Relaxed structures from a DFT study of these cases:
- HfI4 adsorbed on amorphous Al2O3 with 7.2 OH per nm²
- the reaction HfI4 → HfI3* + I* on amorphous Al2O3 with 7.2 OH per nm²
- the reaction O-H* + HfI4 → O-HfI3* + HI on amorphous Al2O3 with 7.2 OH per nm²

They can include metastable forms and reference structures, such as a clean host or a free molecule. Learned potentials proposed many of the starting structures, and made any amorphous part.

A slab (Al36H14HfI4O61), relaxed in r2SCAN+rVV10 with the first 52 atoms held:
116
Lattice="10.3634 0 0 -0.0736 10.699 0 0 0 30" pbc="T T F"
H 0.559 4.656 6
H 9.607 0.713 6.198
H 5.632 10.403 6.731
O 0.467 5.129 6.828
O 9.748 10.666 6.761
H 9.216 6.821 7.071
O 5.081 10.394 7.52
H 5.85 3.325 7.611
H 1.074 0.032 7.696
O 8.667 6.339 7.703
O 9.895 2.857 7.856
O 7.309 9.059 7.923
O 7.394 1.112 8.008
O 5.21 2.731 8.013
O 2.407 3.369 8.13
Al 9.449 4.684 8.081
Al 1.776 5.05 8.104
O 2.843 6.349 8.106
Al 8.641 10.293 8.097
O 1.708 0.529 8.281
Al 1.059 2.227 8.485
Al 5.694 1.061 8.626
O 7.882 4.029 8.639
O 9.609 8.793 8.656
Al 8.473 2.212 8.85
Al 5.698 9.097 8.78
Al 8.071 7.672 8.858
O 3.776 9.044 9.201
Al 3.864 3.176 9.336
O 0.419 4.942 9.326
O 9.387 0.712 9.424
Al 3.141 7.388 9.432
O 4.031 1.361 9.509
O 6.329 7.542 9.528
Al 2.936 10.63 9.5
O 5.972 10.427 9.972
Al 6.879 4.149 10.114
O 0.801 2.328 10.245
O 5.134 4.168 10.174
Al 10.305 8.272 10.16
O 1.593 7.613 10.329
O 9.011 7.104 10.36
O 7.605 2.534 10.503
O 2.728 4.054 10.619
Al 0.226 0.58 10.739
O 4.096 6.629 10.674
Al 0.954 4.024 10.782
O 1.936 10.629 10.955
O 7.274 5.504 11.122
Al 5.875 6.843 11.183
O 9.971 9.604 11.252
Al 4.009 4.947 11.604
Al 5.886 10.138 11.641
Al 8.888 5.942 11.718
O 10.054 4.559 11.943
Al 8.039 1.823 12.097
Al 2.011 7.258 12.079
O 9.738 1.289 12.21
O 6.37 8.459 12.183
O 4.382 10.56 12.492
O 6.877 0.59 12.562
O 2.475 5.626 12.594
O 5.225 5.969 12.608
O 4.551 3.53 12.701
O 0.283 7.411 12.655
Al 2.548 10.393 12.688
Al 10.111 9.13 12.9
O 2.74 8.536 13.051
O 2.279 1.461 13.304
O 7.72 3.092 13.296
O 0.898 10.231 13.528
O 8.612 5.893 13.553
Al 0.386 1.217 13.732
Al 3.548 2.527 13.73
Al 6.035 3.322 13.756
Al 9.667 4.348 13.796
Al 7.078 8.501 13.855
O 8.83 8.569 13.942
Al 5.349 0.22 14.046
O 0.027 2.852 14.336
Al 5.134 6.151 14.312
Al 2.266 5.411 14.35
Al 9.976 7.022 14.408
O 5.087 1.907 14.471
O 0.547 5.473 14.553
O 6.627 9.981 14.747
O 2.885 3.795 14.788
O 6.041 4.702 14.837
O 3.51 6.607 14.845
O 6.501 7.152 14.788
Al 2.848 8.358 14.944
O 3.872 10.031 14.885
O 9.472 0.738 15.03
O 1.001 8 15.17
Al 7.545 5.673 15.255
Al 9.143 2.447 15.637
O 8.709 4.269 15.591
H 2.67 3.656 15.748
Al 8.019 10.581 15.71
H 3.85 10.08 15.864
O 8.978 6.725 15.977
H 0.858 8.162 16.122
O 7.591 1.574 16.237
H 8.691 7.589 16.394
O 3.062 8.68 16.663
O 8.285 9.272 16.787
H 6.949 1.907 16.869
O 9.915 2.901 17.188
H 2.842 8.065 17.365
Hf 9.605 4.99 17.54
H 8.805 9.264 17.6
I 2.162 4.76 17.717
H 10.255 2.381 17.922
I 6.782 5.588 17.963
I 0.001 7.526 18.803
I 9.421 3.953 20.136

A slab (Al36H14HfI4O61), relaxed in r2SCAN+rVV10 with the first 52 atoms held:
116
Lattice="10.3634 0 0 -0.0736 10.699 0 0 0 30" pbc="T T F"
H 0.559 4.656 6
H 9.607 0.713 6.198
H 5.632 10.403 6.731
O 0.467 5.129 6.828
O 9.748 10.666 6.761
H 9.216 6.821 7.071
O 5.081 10.394 7.52
H 5.85 3.325 7.611
H 1.074 0.032 7.696
O 8.667 6.339 7.703
O 9.895 2.857 7.856
O 7.309 9.059 7.923
O 7.394 1.112 8.008
O 5.21 2.731 8.013
O 2.407 3.369 8.13
Al 9.449 4.684 8.081
Al 1.776 5.05 8.104
O 2.843 6.349 8.106
Al 8.641 10.293 8.097
O 1.708 0.529 8.281
Al 1.059 2.227 8.485
Al 5.694 1.061 8.626
O 7.882 4.029 8.639
O 9.609 8.793 8.656
Al 8.473 2.212 8.85
Al 5.698 9.097 8.78
Al 8.071 7.672 8.858
O 3.776 9.044 9.201
Al 3.864 3.176 9.336
O 0.419 4.942 9.326
O 9.387 0.712 9.424
Al 3.141 7.388 9.432
O 4.031 1.361 9.509
O 6.329 7.542 9.528
Al 2.936 10.63 9.5
O 5.972 10.427 9.972
Al 6.879 4.149 10.114
O 0.801 2.328 10.245
O 5.134 4.168 10.174
Al 10.305 8.272 10.16
O 1.593 7.613 10.329
O 9.011 7.104 10.36
O 7.605 2.534 10.503
O 2.728 4.054 10.619
Al 0.226 0.58 10.739
O 4.096 6.629 10.674
Al 0.954 4.024 10.782
O 1.936 10.629 10.955
O 7.274 5.504 11.122
Al 5.875 6.843 11.183
O 9.971 9.604 11.252
Al 4.009 4.947 11.604
Al 5.891 10.138 11.645
Al 8.889 5.941 11.72
O 10.035 4.534 11.935
Al 8.046 1.821 12.09
Al 2.001 7.245 12.077
O 9.746 1.295 12.214
O 6.371 8.456 12.188
O 4.383 10.541 12.501
O 6.883 0.597 12.554
O 2.48 5.632 12.595
O 5.233 5.966 12.602
O 0.262 7.393 12.636
O 4.563 3.538 12.717
Al 2.54 10.364 12.685
Al 10.097 9.107 12.894
O 2.731 8.52 13.053
O 2.282 1.409 13.295
O 7.754 3.088 13.307
O 0.881 10.201 13.534
O 8.589 5.879 13.552
Al 0.378 1.183 13.733
Al 3.543 2.504 13.692
Al 6.05 3.301 13.761
Al 9.627 4.312 13.787
Al 7.072 8.487 13.863
O 8.824 8.551 13.945
Al 5.324 0.199 14.064
Al 5.148 6.139 14.302
O 0.089 2.839 14.376
Al 2.249 5.4 14.368
Al 9.96 6.993 14.399
O 5.079 1.896 14.462
O 0.52 5.45 14.494
O 2.619 3.676 14.651
O 6.622 9.979 14.742
O 6.042 4.685 14.832
O 3.525 6.574 14.835
O 6.502 7.14 14.805
H 1.722 3.306 14.863
Al 2.845 8.325 14.942
O 3.865 10.001 14.902
O 9.452 0.745 15.02
O 0.999 7.959 15.157
Al 7.545 5.652 15.275
O 8.716 4.243 15.581
Al 9.152 2.438 15.678
Al 8.009 10.576 15.714
H 3.841 10.04 15.881
O 8.981 6.704 15.989
H 0.864 8.127 16.107
O 7.599 1.563 16.274
H 8.695 7.573 16.397
O 3.036 8.641 16.664
O 8.289 9.256 16.767
H 6.971 1.891 16.923
O 9.943 2.897 17.21
H 2.865 7.993 17.351
I 2.094 5.031 17.539
Hf 9.611 5 17.582
H 8.757 9.227 17.612
H 10.229 2.381 17.971
I 6.757 5.482 17.962
I 10.13 7.538 18.96
I 9.509 3.906 20.155

A slab (Al36H14HfI4O61), relaxed in r2SCAN+rVV10 with the first 52 atoms held:
116
Lattice="10.3634 0 0 -0.0736 10.699 0 0 0 30" pbc="T T F"
H 0.559 4.656 6
H 9.607 0.713 6.198
H 5.632 10.403 6.731
O 0.467 5.129 6.828
O 9.748 10.666 6.761
H 9.216 6.821 7.071
O 5.081 10.394 7.52
H 5.85 3.325 7.611
H 1.074 0.032 7.696
O 8.667 6.339 7.703
O 9.895 2.857 7.856
O 7.309 9.059 7.923
O 7.394 1.112 8.008
O 5.21 2.731 8.013
O 2.407 3.369 8.13
Al 9.449 4.684 8.081
Al 1.776 5.05 8.104
O 2.843 6.349 8.106
Al 8.641 10.293 8.097
O 1.708 0.529 8.281
Al 1.059 2.227 8.485
Al 5.694 1.061 8.626
O 7.882 4.029 8.639
O 9.609 8.793 8.656
Al 8.473 2.212 8.85
Al 5.698 9.097 8.78
Al 8.071 7.672 8.858
O 3.776 9.044 9.201
Al 3.864 3.176 9.336
O 0.419 4.942 9.326
O 9.387 0.712 9.424
Al 3.141 7.388 9.432
O 4.031 1.361 9.509
O 6.329 7.542 9.528
Al 2.936 10.63 9.5
O 5.972 10.427 9.972
Al 6.879 4.149 10.114
O 0.801 2.328 10.245
O 5.134 4.168 10.174
Al 10.305 8.272 10.16
O 1.593 7.613 10.329
O 9.011 7.104 10.36
O 7.605 2.534 10.503
O 2.728 4.054 10.619
Al 0.226 0.58 10.739
O 4.096 6.629 10.674
Al 0.954 4.024 10.782
O 1.936 10.629 10.955
O 7.274 5.504 11.122
Al 5.875 6.843 11.183
O 9.971 9.604 11.252
Al 4.009 4.947 11.604
Al 5.907 10.12 11.64
Al 8.888 5.931 11.705
O 10.076 4.569 11.977
Al 8.02 1.809 12.092
Al 1.976 7.283 12.081
O 9.75 1.351 12.171
O 6.377 8.432 12.171
O 2.443 5.645 12.546
O 4.391 10.53 12.46
O 6.941 0.506 12.582
O 5.234 5.971 12.615
O 0.273 7.474 12.713
Al 2.546 10.393 12.725
O 4.476 3.612 12.818
Al 10.071 9.179 12.913
O 2.745 8.511 13.067
O 2.25 1.49 13.221
O 7.595 3.077 13.223
O 8.634 5.966 13.519
O 0.874 10.259 13.542
Al 0.382 1.261 13.69
Al 3.464 2.554 13.774
Al 5.986 3.301 13.827
Al 7.046 8.474 13.842
Al 9.738 4.401 13.854
O 8.794 8.664 14.004
Al 5.232 0.194 14.054
Al 2.258 5.398 14.278
Al 5.128 6.122 14.32
O 0.158 2.897 14.425
O 4.994 1.883 14.463
Al 9.977 7.103 14.483
O 0.569 5.56 14.588
O 9.268 0.877 14.731
O 2.581 3.729 14.802
O 3.492 6.521 14.846
O 6.5 7.118 14.784
O 6.48 9.904 14.773
O 3.631 10.122 14.775
O 6.031 4.702 14.925
Al 2.862 8.333 14.947
H 1.665 3.341 14.954
Al 7.624 5.643 15.074
O 1.012 8.072 15.259
O 8.643 4.212 15.373
Al 7.971 0.016 15.471
Al 9.005 2.491 15.575
H 3.402 10.459 15.669
O 7.365 1.648 16.002
O 8.839 6.793 15.95
H 0.866 8.354 16.18
O 3.345 8.53 16.608
H 9.295 6.433 16.72
H 6.935 1.766 16.863
O 8.699 9.994 16.866
H 8.632 9.054 17.081
I 2.065 0.994 17.199
O 9.583 2.23 17.292
H 3.194 7.861 17.274
H 0.048 2.706 17.459
Hf 9.814 0.429 18.466
I 0.205 8.459 18.963
I 7.184 0.703 19.388
I 0.414 1.45 20.786

A slab (Al36H14HfI4O61), relaxed in r2SCAN+rVV10 with the first 52 atoms held:
116
Lattice="10.3634 0 0 -0.0736 10.699 0 0 0 30" pbc="T T F"
H 0.559 4.656 6
H 9.607 0.713 6.198
H 5.632 10.403 6.731
O 0.467 5.129 6.828
O 9.748 10.666 6.761
H 9.216 6.821 7.071
O 5.081 10.394 7.52
H 5.85 3.325 7.611
H 1.074 0.032 7.696
O 8.667 6.339 7.703
O 9.895 2.857 7.856
O 7.309 9.059 7.923
O 7.394 1.112 8.008
O 5.21 2.731 8.013
O 2.407 3.369 8.13
Al 9.449 4.684 8.081
Al 1.776 5.05 8.104
O 2.843 6.349 8.106
Al 8.641 10.293 8.097
O 1.708 0.529 8.281
Al 1.059 2.227 8.485
Al 5.694 1.061 8.626
O 7.882 4.029 8.639
O 9.609 8.793 8.656
Al 8.473 2.212 8.85
Al 5.698 9.097 8.78
Al 8.071 7.672 8.858
O 3.776 9.044 9.201
Al 3.864 3.176 9.336
O 0.419 4.942 9.326
O 9.387 0.712 9.424
Al 3.141 7.388 9.432
O 4.031 1.361 9.509
O 6.329 7.542 9.528
Al 2.936 10.63 9.5
O 5.972 10.427 9.972
Al 6.879 4.149 10.114
O 0.801 2.328 10.245
O 5.134 4.168 10.174
Al 10.305 8.272 10.16
O 1.593 7.613 10.329
O 9.011 7.104 10.36
O 7.605 2.534 10.503
O 2.728 4.054 10.619
Al 0.226 0.58 10.739
O 4.096 6.629 10.674
Al 0.954 4.024 10.782
O 1.936 10.629 10.955
O 7.274 5.504 11.122
Al 5.875 6.843 11.183
O 9.971 9.604 11.252
Al 4.009 4.947 11.604
Al 5.902 10.114 11.638
Al 8.885 5.933 11.706
O 10.065 4.562 11.961
Al 8.015 1.819 12.092
Al 1.985 7.264 12.075
O 9.745 1.325 12.213
O 6.391 8.445 12.186
O 4.4 10.523 12.489
O 6.897 0.544 12.58
O 2.474 5.65 12.566
O 5.23 5.975 12.617
O 0.284 7.451 12.694
Al 2.563 10.412 12.696
O 4.511 3.575 12.774
Al 10.097 9.148 12.899
O 2.744 8.53 13.04
O 7.614 3.118 13.178
O 2.31 1.443 13.313
O 8.628 5.95 13.517
O 0.888 10.236 13.543
Al 0.397 1.221 13.722
Al 3.488 2.601 13.84
Al 6.006 3.334 13.791
Al 9.698 4.393 13.829
Al 7.074 8.512 13.87
Al 5.349 0.244 14.023
O 8.827 8.66 13.986
O 0.318 2.937 14.323
Al 2.276 5.354 14.307
Al 5.144 6.137 14.32
O 5.056 1.905 14.492
Al 9.974 7.074 14.486
O 0.569 5.553 14.556
H 1.243 3.255 14.673
O 2.645 3.756 14.814
O 6.496 7.15 14.784
O 6.582 9.982 14.785
O 9.387 0.942 14.924
O 6.051 4.719 14.915
O 3.495 6.591 14.857
Al 2.842 8.356 14.873
O 3.751 10.017 14.871
Al 7.644 5.645 15.115
O 1.025 8.104 15.247
O 8.655 4.15 15.332
H 3.489 10.494 15.691
Al 8.037 10.646 15.651
Al 9.104 2.516 15.883
O 8.866 6.761 15.94
H 0.745 8.585 16.04
O 7.557 1.548 16.332
H 8.58 7.601 16.364
O 8.562 9.396 16.738
H 3.503 7.317 16.819
O 3.241 8.252 16.753
H 6.986 1.674 17.097
O 10.057 2.528 17.301
I 2.368 0.548 17.621
H 0.063 3.337 17.65
H 8.408 9.513 17.679
I 5.704 6.929 18.409
Hf 3.93 9.121 18.496
I 6.019 0.149 19.228
I 2.478 8.38 20.608

A slab (Al36H14HfI4O61), relaxed in r2SCAN+rVV10 with the first 52 atoms held:
116
Lattice="10.3634 0 0 -0.0736 10.699 0 0 0 30" pbc="T T F"
H 0.559 4.656 6
H 9.607 0.713 6.198
H 5.632 10.403 6.731
O 0.467 5.129 6.828
O 9.748 10.666 6.761
H 9.216 6.821 7.071
O 5.081 10.394 7.52
H 5.85 3.325 7.611
H 1.074 0.032 7.696
O 8.667 6.339 7.703
O 9.895 2.857 7.856
O 7.309 9.059 7.923
O 7.394 1.112 8.008
O 5.21 2.731 8.013
O 2.407 3.369 8.13
Al 9.449 4.684 8.081
Al 1.776 5.05 8.104
O 2.843 6.349 8.106
Al 8.641 10.293 8.097
O 1.708 0.529 8.281
Al 1.059 2.227 8.485
Al 5.694 1.061 8.626
O 7.882 4.029 8.639
O 9.609 8.793 8.656
Al 8.473 2.212 8.85
Al 5.698 9.097 8.78
Al 8.071 7.672 8.858
O 3.776 9.044 9.201
Al 3.864 3.176 9.336
O 0.419 4.942 9.326
O 9.387 0.712 9.424
Al 3.141 7.388 9.432
O 4.031 1.361 9.509
O 6.329 7.542 9.528
Al 2.936 10.63 9.5
O 5.972 10.427 9.972
Al 6.879 4.149 10.114
O 0.801 2.328 10.245
O 5.134 4.168 10.174
Al 10.305 8.272 10.16
O 1.593 7.613 10.329
O 9.011 7.104 10.36
O 7.605 2.534 10.503
O 2.728 4.054 10.619
Al 0.226 0.58 10.739
O 4.096 6.629 10.674
Al 0.954 4.024 10.782
O 1.936 10.629 10.955
O 7.274 5.504 11.122
Al 5.875 6.843 11.183
O 9.971 9.604 11.252
Al 4.009 4.947 11.604
Al 5.878 10.122 11.641
Al 8.889 5.932 11.7
O 10.056 4.549 11.948
Al 8.012 1.808 12.089
Al 1.998 7.276 12.081
O 9.734 1.308 12.212
O 6.367 8.457 12.202
O 4.384 10.556 12.499
O 6.883 0.545 12.581
O 2.464 5.643 12.559
O 5.24 5.965 12.61
O 0.291 7.44 12.681
Al 2.551 10.394 12.693
O 4.482 3.599 12.814
Al 10.097 9.138 12.898
O 2.763 8.529 13.063
O 7.62 3.107 13.188
O 2.294 1.441 13.304
O 8.62 5.935 13.503
O 0.889 10.228 13.532
Al 0.387 1.212 13.728
Al 3.509 2.539 13.815
Al 6.013 3.35 13.796
Al 9.679 4.355 13.805
Al 7.078 8.535 13.883
Al 5.361 0.232 14.046
O 8.828 8.616 13.961
Al 2.247 5.39 14.299
Al 5.146 6.148 14.313
O 0.187 2.885 14.365
O 5.079 1.915 14.492
O 0.541 5.505 14.537
Al 9.974 7.054 14.464
H 1.586 3.329 14.789
O 2.547 3.7 14.795
O 3.506 6.519 14.845
O 6.494 7.163 14.792
O 6.637 10.017 14.815
O 6.05 4.731 14.911
Al 2.899 8.32 14.933
O 3.893 10.003 14.896
O 9.405 0.857 14.962
Al 7.642 5.661 15.088
O 1.042 8.016 15.202
O 8.622 4.171 15.346
Al 9.211 2.528 15.716
Al 8.039 10.652 15.744
O 8.862 6.76 15.934
H 3.914 10.084 15.868
H 0.958 8.112 16.162
H 8.582 7.603 16.357
O 7.734 1.604 16.458
O 3.232 8.472 16.659
O 8.425 9.373 16.842
H 7.024 1.915 17.028
O 10.182 3.115 17.189
H 9.922 4.055 17.198
H 3.236 7.698 17.223
I 1.563 0.429 17.286
H 9.026 9.553 17.569
I 4.338 3.144 18.098
Hf 1.584 2.98 18.326
I 1.36 5.775 18.303
I 0.941 2.477 20.864

A slab (Al36H14HfI4O61), relaxed in r2SCAN+rVV10 with the first 52 atoms held:
116
Lattice="10.3634 0 0 -0.0736 10.699 0 0 0 30" pbc="T T F"
H 0.559 4.656 6
H 9.607 0.713 6.198
H 5.632 10.403 6.731
O 0.467 5.129 6.828
O 9.748 10.666 6.761
H 9.216 6.821 7.071
O 5.081 10.394 7.52
H 5.85 3.325 7.611
H 1.074 0.032 7.696
O 8.667 6.339 7.703
O 9.895 2.857 7.856
O 7.309 9.059 7.923
O 7.394 1.112 8.008
O 5.21 2.731 8.013
O 2.407 3.369 8.13
Al 9.449 4.684 8.081
Al 1.776 5.05 8.104
O 2.843 6.349 8.106
Al 8.641 10.293 8.097
O 1.708 0.529 8.281
Al 1.059 2.227 8.485
Al 5.694 1.061 8.626
O 7.882 4.029 8.639
O 9.609 8.793 8.656
Al 8.473 2.212 8.85
Al 5.698 9.097 8.78
Al 8.071 7.672 8.858
O 3.776 9.044 9.201
Al 3.864 3.176 9.336
O 0.419 4.942 9.326
O 9.387 0.712 9.424
Al 3.141 7.388 9.432
O 4.031 1.361 9.509
O 6.329 7.542 9.528
Al 2.936 10.63 9.5
O 5.972 10.427 9.972
Al 6.879 4.149 10.114
O 0.801 2.328 10.245
O 5.134 4.168 10.174
Al 10.305 8.272 10.16
O 1.593 7.613 10.329
O 9.011 7.104 10.36
O 7.605 2.534 10.503
O 2.728 4.054 10.619
Al 0.226 0.58 10.739
O 4.096 6.629 10.674
Al 0.954 4.024 10.782
O 1.936 10.629 10.955
O 7.274 5.504 11.122
Al 5.875 6.843 11.183
O 9.971 9.604 11.252
Al 4.009 4.947 11.604
Al 8.875 5.936 11.699
Al 5.954 10.141 11.661
O 10.062 4.578 11.971
Al 8.074 1.805 12.068
Al 1.956 7.285 12.096
O 6.363 8.406 12.143
O 9.81 1.387 12.169
O 7.157 0.408 12.528
O 2.427 5.65 12.545
O 4.436 10.522 12.513
O 5.231 5.962 12.617
Al 2.555 10.38 12.733
O 4.516 3.574 12.768
O 0.23 7.519 12.773
Al 10.015 9.221 12.922
O 2.748 8.501 13.072
O 2.283 1.471 13.211
O 7.614 3.049 13.217
O 8.648 5.997 13.527
O 0.866 10.248 13.541
Al 0.452 1.263 13.666
Al 3.454 2.597 13.781
Al 5.988 3.256 13.804
Al 9.747 4.405 13.828
Al 6.954 8.455 13.817
O 8.666 8.935 14.033
Al 5.077 0.153 14.182
O 0.324 2.949 14.35
Al 2.295 5.338 14.29
Al 5.122 6.075 14.323
O 4.971 1.87 14.469
Al 10.053 7.054 14.518
O 0.591 5.534 14.577
O 9.341 0.985 14.712
H 1.275 3.264 14.693
O 6.356 9.864 14.733
O 2.623 3.731 14.784
O 3.497 6.517 14.844
O 6.494 7.085 14.779
O 3.44 10.155 14.783
O 6.061 4.664 14.907
Al 2.858 8.304 14.955
Al 7.631 5.625 15.056
Al 7.981 10.574 15.147
O 8.673 4.169 15.334
O 1.013 8.068 15.3
Al 8.84 2.441 15.639
H 3.084 10.55 15.616
O 7.303 1.488 15.846
O 8.845 6.8 15.907
H 0.888 8.307 16.237
O 3.391 8.51 16.599
H 6.802 1.464 16.678
O 8.665 9.95 16.684
H 9.221 6.664 16.788
H 8.583 9.005 16.873
I 1.871 0.916 17.249
H 3.399 7.781 17.218
O 9.375 2.199 17.349
H 10.144 2.727 17.608
Hf 9.596 0.302 18.391
I -0.033 8.301 18.893
I 6.92 0.46 19.189
I 0.086 1.239 20.793

A slab (Al36H14O61), relaxed in r2SCAN+rVV10 with the first 52 atoms held:
111
Lattice="10.3634 0 0 -0.0736 10.699 0 0 0 30" pbc="T T F"
H 0.559 4.656 6
H 9.607 0.713 6.198
H 5.632 10.403 6.731
O 0.467 5.129 6.828
O 9.748 10.666 6.761
H 9.216 6.821 7.071
O 5.081 10.394 7.52
H 5.85 3.325 7.611
H 1.074 0.032 7.696
O 8.667 6.339 7.703
O 9.895 2.857 7.856
O 7.309 9.059 7.923
O 7.394 1.112 8.008
O 5.21 2.731 8.013
O 2.407 3.369 8.13
Al 9.449 4.684 8.081
Al 1.776 5.05 8.104
O 2.843 6.349 8.106
Al 8.641 10.293 8.097
O 1.708 0.529 8.281
Al 1.059 2.227 8.485
Al 5.694 1.061 8.626
O 7.882 4.029 8.639
O 9.609 8.793 8.656
Al 8.473 2.212 8.85
Al 5.698 9.097 8.78
Al 8.071 7.672 8.858
O 3.776 9.044 9.201
Al 3.864 3.176 9.336
O 0.419 4.942 9.326
O 9.387 0.712 9.424
Al 3.141 7.388 9.432
O 4.031 1.361 9.509
O 6.329 7.542 9.528
Al 2.936 10.63 9.5
O 5.972 10.427 9.972
Al 6.879 4.149 10.114
O 0.801 2.328 10.245
O 5.134 4.168 10.174
Al 10.305 8.272 10.16
O 1.593 7.613 10.329
O 9.011 7.104 10.36
O 7.605 2.534 10.503
O 2.728 4.054 10.619
Al 0.226 0.58 10.739
O 4.096 6.629 10.674
Al 0.954 4.024 10.782
O 1.936 10.629 10.955
O 7.274 5.504 11.122
Al 5.875 6.843 11.183
O 9.971 9.604 11.252
Al 4.009 4.947 11.604
Al 5.878 10.118 11.641
Al 8.896 5.927 11.699
O 10.073 4.557 11.958
Al 8.001 1.816 12.094
Al 1.992 7.277 12.08
O 9.725 1.319 12.194
O 6.373 8.452 12.202
O 4.381 10.539 12.499
O 6.871 0.549 12.586
O 2.478 5.652 12.569
O 5.232 5.978 12.622
O 0.277 7.429 12.658
Al 2.546 10.399 12.69
O 4.48 3.6 12.803
Al 10.1 9.136 12.902
O 2.734 8.532 13.076
O 7.586 3.125 13.164
O 2.296 1.44 13.293
O 8.63 5.928 13.506
O 0.882 10.244 13.531
Al 0.367 1.235 13.709
Al 3.499 2.546 13.797
Al 5.997 3.335 13.799
Al 9.722 4.352 13.829
Al 7.077 8.522 13.886
Al 5.367 0.229 14.04
O 8.829 8.583 13.966
Al 2.268 5.393 14.301
Al 5.137 6.166 14.326
O 0.237 2.899 14.353
Al 9.947 7.058 14.439
O 5.053 1.908 14.49
O 0.568 5.542 14.562
O 2.588 3.716 14.808
O 6.523 7.137 14.799
O 6.632 9.996 14.806
O 9.398 0.865 14.912
H 1.627 3.341 14.856
O 6.02 4.721 14.92
O 3.491 6.566 14.885
O 3.891 10 14.9
Al 2.831 8.356 14.954
Al 7.634 5.599 15.056
O 0.955 8.066 15.194
O 8.648 4.145 15.339
Al 8.049 10.669 15.721
Al 9.259 2.512 15.783
H 0.684 8.612 15.946
H 3.897 10.087 15.87
O 8.865 6.688 15.964
O 7.639 1.61 16.347
H 9.38 6.138 16.567
O 3.052 8.646 16.687
H 8.412 8.637 16.868
O 8.603 9.576 16.912
H 7.134 1.83 17.129
O 10.22 2.662 17.206
H 2.826 7.987 17.34
H 10.345 1.928 17.804

A slab (Al36H13HfI3O61), relaxed in r2SCAN+rVV10 with the first 52 atoms held:
114
Lattice="10.3634 0 0 -0.0736 10.699 0 0 0 30" pbc="T T F"
H 0.559 4.656 6
H 9.607 0.713 6.198
H 5.632 10.403 6.731
O 0.467 5.129 6.828
O 9.748 10.666 6.761
H 9.216 6.821 7.071
O 5.081 10.394 7.52
H 5.85 3.325 7.611
H 1.074 0.032 7.696
O 8.667 6.339 7.703
O 9.895 2.857 7.856
O 7.309 9.059 7.923
O 7.394 1.112 8.008
O 5.21 2.731 8.013
O 2.407 3.369 8.13
Al 9.449 4.684 8.081
Al 1.776 5.05 8.104
O 2.843 6.349 8.106
Al 8.641 10.293 8.097
O 1.708 0.529 8.281
Al 1.059 2.227 8.485
Al 5.694 1.061 8.626
O 7.882 4.029 8.639
O 9.609 8.793 8.656
Al 8.473 2.212 8.85
Al 5.698 9.097 8.78
Al 8.071 7.672 8.858
O 3.776 9.044 9.201
Al 3.864 3.176 9.336
O 0.419 4.942 9.326
O 9.387 0.712 9.424
Al 3.141 7.388 9.432
O 4.031 1.361 9.509
O 6.329 7.542 9.528
Al 2.936 10.63 9.5
O 5.972 10.427 9.972
Al 6.879 4.149 10.114
O 0.801 2.328 10.245
O 5.134 4.168 10.174
Al 10.305 8.272 10.16
O 1.593 7.613 10.329
O 9.011 7.104 10.36
O 7.605 2.534 10.503
O 2.728 4.054 10.619
Al 0.226 0.58 10.739
O 4.096 6.629 10.674
Al 0.954 4.024 10.782
O 1.936 10.629 10.955
O 7.274 5.504 11.122
Al 5.875 6.843 11.183
O 9.971 9.604 11.252
Al 4.009 4.947 11.604
Al 5.893 10.122 11.643
Al 8.89 5.926 11.707
O 10.077 4.559 11.972
Al 8.006 1.82 12.093
Al 1.982 7.279 12.082
O 9.733 1.341 12.17
O 6.379 8.444 12.186
O 4.372 10.527 12.472
O 6.896 0.542 12.583
O 2.46 5.646 12.555
O 5.233 5.98 12.619
O 0.275 7.455 12.695
Al 2.533 10.391 12.703
O 4.491 3.613 12.811
Al 10.072 9.156 12.911
O 2.738 8.521 13.074
O 2.257 1.467 13.246
O 7.606 3.117 13.191
O 8.636 5.943 13.52
O 0.87 10.247 13.538
Al 0.353 1.235 13.682
Al 3.475 2.554 13.757
Al 6.006 3.301 13.835
Al 9.727 4.372 13.847
Al 7.06 8.487 13.865
Al 5.25 0.207 14.043
O 8.81 8.622 14.003
Al 2.268 5.392 14.289
Al 5.143 6.129 14.326
O 0.189 2.874 14.409
O 4.998 1.892 14.465
Al 9.975 7.077 14.473
O 0.574 5.539 14.568
O 9.281 0.84 14.77
O 2.575 3.709 14.795
O 6.515 7.12 14.796
O 6.506 9.935 14.774
O 3.716 10.102 14.848
H 1.632 3.337 14.88
O 6.042 4.703 14.93
O 3.501 6.532 14.861
Al 2.854 8.33 14.947
Al 7.643 5.622 15.085
O 1.012 8.051 15.245
O 8.679 4.19 15.383
Al 7.921 0.104 15.547
Al 9.131 2.487 15.662
H 3.679 10.194 15.822
O 7.367 1.773 15.959
O 8.861 6.759 15.959
H 0.829 8.377 16.15
O 3.3 8.598 16.623
H 9.336 6.337 16.684
H 6.899 1.961 16.788
O 8.31 10.151 17.114
O 9.821 2.031 17.217
H 8.521 9.218 17.246
H 3.042 8.052 17.364
Hf 9.446 0.8 18.566
I 0.45 9.01 18.699
I 6.908 1.496 19.431
I 0.516 1.819 20.645
